Relaxed surfaces of ScRbTe2 (P63/mmc)

Miller indices refer to the conventional cell with roughly a = 4.3 Å, c = 16.9 Å. A slab's termination, or an adsorbate's site, needn't be the most stable one. Unless it was free, the lattice is the bulk crystal's, which may come from another functional.

A (10-10) slab (6 Rb, 6 Sc and 12 Te atoms), relaxed in r2SCAN+rVV10 with the first 8 atoms held:
24
Lattice="4.2954 0 0 0 16.8088 0 0 0 28.2999" pbc="T T F"
Rb 2.148 4.202 12.91
Te 2.148 10.014 12.91
Te 2.148 15.199 12.91
Sc 0 0 14.15
Sc 0 8.404 14.15
Te 2.148 1.61 15.39
Te 2.148 6.795 15.39
Rb 2.148 12.607 15.39
Rb 2.148 12.607 7.841
Te 0 9.895 9.074
Te 0 15.319 9.074
Sc 2.148 8.577 10.535
Sc 2.148 16.637 10.535
Rb 0 12.607 11.546
Te 0 1.562 11.608
Te 0 6.842 11.608
Te 0 9.967 16.692
Te 0 15.246 16.692
Rb 0 4.202 16.753
Sc 2.148 0.172 17.764
Sc 2.148 8.232 17.764
Te 0 1.49 19.226
Te 0 6.914 19.226
Rb 2.148 4.202 20.459

A (10-12) slab (6 Rb, 6 Sc and 12 Te atoms), relaxed in r2SCAN+rVV10:
24
Lattice="4.2954 0 0 0 18.3818 0 0 0 26.2742" pbc="T T F"
Te 0 13.283 8.004
Rb 0 9.708 8.743
Te 2.148 6.652 9.251
Sc 2.148 13.627 9.815
Rb 0 18.323 9.934
Sc 0 4.929 10.103
Te 2.148 2.859 10.183
Te 2.148 11.284 11.395
Te 0 14.9 11.51
Rb 2.148 8.031 12.574
Te 0 5.183 12.927
Sc 2.148 3.168 13.137
Sc 0 12.359 13.137
Te 0 1.153 13.348
Rb 2.148 16.688 13.7
Te 0 9.819 14.764
Te 2.148 13.434 14.879
Te 2.148 3.478 16.091
Sc 0 1.408 16.171
Rb 0 6.396 16.34
Sc 2.148 11.091 16.46
Te 2.148 18.067 17.023
Rb 0 15.01 17.532
Te 0 11.435 18.27

A (10-11) slab (6 Rb, 6 Sc and 12 Te atoms), relaxed in r2SCAN+rVV10 with the first 9 atoms held:
24
Lattice="4.2954 0 0 2.1477 17.2155 0 0 0 28.0521" pbc="T T F"
Te 2.148 4.758 12.187
Rb 4.295 1.959 12.838
Sc 4.295 14.804 13.141
Rb 2.148 10.433 13.443
Te 4.295 7.634 14.094
Te 2.148 16.108 14.699
Sc 2.148 5.794 14.957
Te 4.295 12.696 15.214
Te 4.295 3.955 15.82
Te 4.295 14.552 8.073
Rb 4.295 11.229 9.372
Sc 2.148 15.355 9.705
Te 2.148 8.294 10.388
Te 4.295 16.874 11.198
Sc 4.295 6.706 11.459
Te 2.148 13.346 11.718
Rb 2.148 1.096 16.543
Sc 2.148 14.186 16.653
Rb 4.295 9.505 17.21
Te 2.148 6.762 17.868
Te 4.295 15.049 18.425
Sc 4.295 4.794 18.458
Te 2.148 3.191 19.582
Rb 4.295 0.26 20.131

A (20-21) slab (12 Rb, 12 Sc and 24 Te atoms), relaxed in r2SCAN+rVV10 with the first 22 atoms held:
48
Lattice="4.2954 0 0 2.1477 33.8229 0 0 0 29.4801" pbc="T T F"
Rb 2.148 20.202 12.287
Te 2.148 0.645 12.618
Te 2.148 25.979 12.926
Sc 4.295 15.889 13.057
Te 2.148 5.799 13.188
Te 2.148 31.132 13.496
Rb 2.148 11.575 13.827
Sc 4.295 24.242 13.981
Rb 4.295 3.086 14.135
Te 2.148 17.352 14.466
Te 4.295 8.863 14.775
Sc 4.295 32.595 14.906
Te 2.148 22.506 15.037
Te 4.295 14.016 15.345
Rb 2.148 28.282 15.676
Sc 2.148 7.126 15.83
Rb 4.295 19.793 15.984
Te 4.295 0.236 16.315
Te 4.295 25.569 16.623
Sc 2.148 15.479 16.754
Te 4.295 5.39 16.885
Te 4.295 30.723 17.193
Te 4.295 15.086 8.034
Rb 2.148 29.139 8.166
Te 4.295 26.31 9.112
Sc 2.148 16.059 9.58
Rb 4.295 11.95 9.712
Te 4.295 31.719 9.738
Sc 2.148 24.822 10.401
Te 4.295 17.73 10.889
Te 2.148 9.111 11.013
Te 4.295 22.987 11.286
Sc 2.148 32.862 11.325
Te 2.148 14.274 11.793
Rb 4.295 28.705 11.862
Sc 4.295 7.659 12.256
Sc 2.148 23.714 17.522
Rb 4.295 11.045 17.681
Rb 2.148 2.632 17.929
Te 4.295 16.579 18.368
Sc 2.148 32.318 18.471
Te 2.148 8.394 18.614
Te 4.295 22.204 18.798
Sc 4.295 6.503 19.425
Rb 2.148 19.344 19.649
Te 4.295 33.457 20.08
Te 2.148 5.038 20.713
Rb 4.295 2.154 21.599

A (20-23) slab (12 Rb, 12 Sc and 24 Te atoms), relaxed in r2SCAN+rVV10 with the first 18 atoms held:
48
Lattice="4.2954 0 0 2.1477 35.4216 0 0 0 28.3227" pbc="T T F"
Sc 2.148 22.757 12.282
Rb 2.148 9.23 13.017
Te 4.295 20.839 12.952
Te 2.148 33.043 13.083
Sc 4.295 13.609 13.165
Te 4.295 29.596 13.246
Rb 2.148 17.988 13.312
Te 4.295 6.379 13.378
Sc 2.148 4.46 14.047
Te 4.295 2.542 14.717
Te 2.148 14.746 14.849
Rb 4.295 26.355 14.783
Sc 2.148 30.734 14.93
Te 4.295 11.3 15.011
Te 2.148 23.504 15.143
Rb 4.295 35.112 15.077
Sc 4.295 21.585 15.812
Te 2.148 19.667 16.482
Te 4.295 13.892 8.083
Rb 4.295 10.477 9.055
Te 2.148 7.422 9.74
Te 2.148 31.172 9.681
Sc 2.148 14.514 9.799
Sc 4.295 5.758 10.661
Rb 2.148 27.615 10.783
Te 2.148 3.722 11.15
Rb 4.295 0.871 11.306
Te 4.295 15.866 11.438
Te 4.295 24.496 11.43
Sc 4.295 31.717 11.431
Te 2.148 12.306 11.591
Sc 2.148 12.637 16.601
Te 4.295 31.99 16.566
Rb 4.295 7.951 16.7
Te 2.148 28.375 16.779
Rb 4.295 16.759 16.924
Te 2.148 5.161 16.983
Sc 4.295 3.121 17.437
Te 2.148 1.456 18.378
Te 4.295 13.31 18.446
Sc 4.295 29.808 18.354
Rb 2.148 25.077 18.497
Te 4.295 22.244 18.798
Rb 2.148 33.816 19.048
Sc 2.148 20.233 19.194
Te 4.295 18.516 20.143
Te 2.148 30.341 20.117
Rb 2.148 15.559 20.436

A (21-30) slab (16 Rb, 16 Sc and 32 Te atoms), relaxed in r2SCAN+rVV10 with the first 26 atoms held:
64
Lattice="11.3647 0 0 0 16.8088 0 0 0 27.6168" pbc="T T F"
Sc 10.553 0 11.699
Sc 10.553 8.404 11.699
Te 1.624 1.61 12.168
Te 1.624 6.795 12.168
Rb 1.624 12.607 12.168
Rb 4.059 4.202 12.637
Te 4.059 10.014 12.637
Te 4.059 15.199 12.637
Sc 6.494 0 13.105
Sc 6.494 8.404 13.105
Te 8.929 1.61 13.574
Te 8.929 6.795 13.574
Rb 8.929 12.607 13.574
Rb 0 4.202 14.043
Te 0 10.014 14.043
Te 0 15.199 14.043
Sc 2.435 0 14.511
Sc 2.435 8.404 14.511
Te 4.871 1.61 14.98
Te 4.871 6.795 14.98
Rb 4.871 12.607 14.98
Rb 7.306 4.202 15.449
Te 7.306 10.014 15.449
Te 7.306 15.199 15.449
Sc 9.741 0 15.917
Sc 9.741 8.404 15.917
Rb 2.721 12.607 7.683
Te 4.958 9.704 8.275
Te 4.958 15.509 8.275
Rb 9.787 12.607 9.093
Te 9.573 1.402 9.241
Te 9.573 7.002 9.241
Sc 7.161 0.052 9.397
Rb 0.591 4.202 9.429
Sc 7.161 8.353 9.397
Te 0.896 10.028 9.778
Te 0.896 15.185 9.778
Sc 3.249 8.618 10.39
Sc 3.249 16.596 10.39
Rb 5.57 12.607 10.479
Te 5.514 1.682 10.881
Te 5.514 6.723 10.881
Rb 8.078 4.202 10.952
Te 8.112 10.137 11.317
Te 8.112 15.076 11.317
Te 0.818 1.733 16.3
Te 0.818 6.672 16.3
Te 3.415 10.086 16.735
Rb 0.851 12.607 16.665
Te 3.415 15.127 16.735
Rb 3.359 4.202 17.137
Sc 5.681 0.213 17.227
Sc 5.681 8.191 17.227
Te 8.033 1.624 17.839
Te 8.033 6.781 17.839
Sc 1.768 8.456 18.22
Rb 8.338 12.607 18.187
Sc 1.768 16.757 18.22
Te 10.721 9.807 18.375
Te 10.721 15.406 18.375
Rb 10.507 4.202 18.524
Te 3.972 1.3 19.342
Te 3.972 7.104 19.342
Rb 6.208 4.202 19.933

A (11-20) slab (10 Rb, 10 Sc and 20 Te atoms), relaxed in r2SCAN+rVV10:
40
Lattice="7.4399 0 0 0 16.8088 0 0 0 24.4909" pbc="T T F"
Rb 4.721 4.202 7.445
Rb 2.719 12.607 7.445
Te 2.264 1.452 7.796
Te 2.264 6.952 7.796
Te 5.176 9.857 7.796
Te 5.176 15.356 7.796
Sc 0 0 8.475
Sc 0 8.404 8.475
Sc 3.72 0 9.944
Sc 3.72 8.404 9.944
Rb 1.29 4.202 9.968
Rb 6.149 12.607 9.968
Te 6.104 1.744 10.177
Te 6.104 6.66 10.177
Te 1.336 10.149 10.177
Te 1.336 15.065 10.177
Sc 0 0 12.245
Te 2.461 1.543 12.245
Rb 4.76 4.202 12.245
Te 2.461 6.862 12.245
Sc 0 8.404 12.245
Te 4.979 9.947 12.245
Rb 2.68 12.607 12.245
Te 4.979 15.266 12.245
Te 6.104 1.744 14.314
Te 6.104 6.66 14.314
Te 1.336 10.149 14.314
Te 1.336 15.065 14.314
Sc 3.72 0 14.547
Rb 1.29 4.202 14.523
Sc 3.72 8.404 14.547
Rb 6.149 12.607 14.523
Sc 0 0 16.016
Sc 0 8.404 16.016
Te 2.264 1.452 16.694
Te 2.264 6.952 16.694
Te 5.176 9.857 16.694
Te 5.176 15.356 16.694
Rb 4.721 4.202 17.046
Rb 2.719 12.607 17.046
